Relaxed structures: P63/mmc Ti(10-11) on Pm-3m NbIr3(100)

3 cells of Ti(10-11) on 3 of NbIr3(100), with [2-1-1-3] along [011]; the film is strained by +1.6% and −3.9% in the plane and +1.4% along its normal. The learned potential PET-MAD placed the film on the substrate, for up to three pairs of terminations. DFT then relaxed up to 6 Å on each side of the interface, with the rest of the substrate held and the rest of the film rigid, and the same atoms of each slab alone.

The strained slab of P63/mmc Ti(10-11) alone (Ti36), relaxed in r2SCAN+rVV10:
36
Lattice="3.8878 3.8878 0 -7.7755 3.8878 0 0 0 25.6" pbc="T T F"
Ti 0.182 3.102 7.097
Ti -6.298 4.395 7.095
Ti -1.114 5.692 7.096
Ti -2.228 1.548 7.481
Ti -3.525 4.139 7.478
Ti -4.821 6.729 7.483
Ti -0.153 1.26 9.23
Ti -1.45 3.849 9.231
Ti -2.746 6.441 9.231
Ti -3.84 2.311 9.598
Ti 1.345 3.608 9.6
Ti -5.135 4.902 9.598
Ti -1.857 1.866 11.509
Ti -3.153 4.458 11.51
Ti -4.449 7.049 11.509
Ti 0.924 1.708 11.843
Ti -5.556 3.004 11.843
Ti -0.372 4.3 11.843
Ti -3.553 2.545 13.755
Ti 1.631 3.841 13.755
Ti -4.849 5.137 13.755
Ti -0.767 2.401 14.086
Ti -7.247 3.697 14.086
Ti -2.063 4.993 14.086
Ti 1.244 1.954 15.987
Ti -5.235 3.25 15.987
Ti -0.052 4.546 15.987
Ti -2.452 3.069 16.395
Ti 2.732 4.365 16.395
Ti -3.748 5.661 16.395
Ti -0.386 2.697 18.101
Ti -6.866 3.993 18.101
Ti -1.682 5.289 18.101
Ti 2.386 2.554 18.456
Ti -4.094 3.85 18.456
Ti 1.09 5.146 18.456

The interface (Ir27Nb9Ti36), relaxed in r2SCAN+rVV10:
72
Lattice="3.8878 3.8878 0 -7.7755 3.8878 0 0 0 38.4" pbc="T T F"
Ir -3.885 1.945 7.669
Ir 0.003 1.945 7.669
Ir -5.828 3.885 7.67
Ir -1.94 3.885 7.67
Ir 1.948 3.885 7.67
Ir -3.885 5.832 7.669
Nb 0.002 0.001 9.433
Nb -3.886 3.889 9.433
Nb 0.002 3.889 9.433
Ir -1.944 1.942 9.493
Ir -5.832 5.83 9.493
Ir -1.944 5.83 9.493
Ir 0 1.942 11.471
Ir -5.833 3.887 11.471
Ir -1.945 3.887 11.471
Ir 1.943 3.887 11.471
Ir -3.888 5.83 11.471
Ir 0 5.83 11.471
Nb 0.001 0 13.365
Ir -1.942 1.943 13.403
Ir 1.945 1.946 13.407
Nb -3.892 3.885 13.362
Nb 0.006 3.891 13.361
Ir -1.945 5.834 13.402
Ir -1.941 3.889 15.347
Ir -3.887 1.944 15.354
Ir -0.001 1.935 15.371
Ir -5.806 3.89 15.358
Ir 1.922 3.894 15.359
Ir -3.88 5.846 15.37
Nb -7.771 3.889 17.194
Nb -3.798 3.922 17.198
Nb -0.079 3.855 17.207
Ir 1.95 1.95 17.343
Ir -1.964 1.906 17.361
Ir -1.92 5.875 17.356
Ti -5.515 4.308 19.33
Ti -3.865 1.934 19.355
Ti 1.663 3.467 19.39
Ti -0.459 1.603 19.495
Ti -3.453 6.217 19.529
Ti -1.979 3.911 19.652
Ti -0.125 3.392 21.679
Ti -6.679 4.565 21.69
Ti -1.511 5.896 21.659
Ti -2.425 1.842 21.8
Ti -3.832 4.378 21.849
Ti 2.637 3.041 21.916
Ti -1.885 3.934 23.841
Ti -0.563 1.363 23.851
Ti -3.178 6.524 23.858
Ti -4.251 2.503 24.177
Ti 0.933 3.799 24.177
Ti -5.547 5.095 24.177
Ti -2.248 2.044 26.088
Ti 2.936 3.34 26.088
Ti -3.544 4.636 26.088
Ti 0.538 1.9 26.419
Ti -5.942 3.196 26.419
Ti -0.758 4.492 26.419
Ti -3.93 2.749 28.321
Ti 1.253 4.045 28.321
Ti -5.226 5.341 28.321
Ti -1.147 2.568 28.729
Ti -7.626 3.864 28.729
Ti -2.443 5.16 28.729
Ti 0.919 2.196 30.435
Ti -5.561 3.492 30.435
Ti -0.377 4.788 30.435
Ti -1.493 0.757 30.79
Ti -2.789 3.349 30.79
Ti -4.085 5.941 30.79
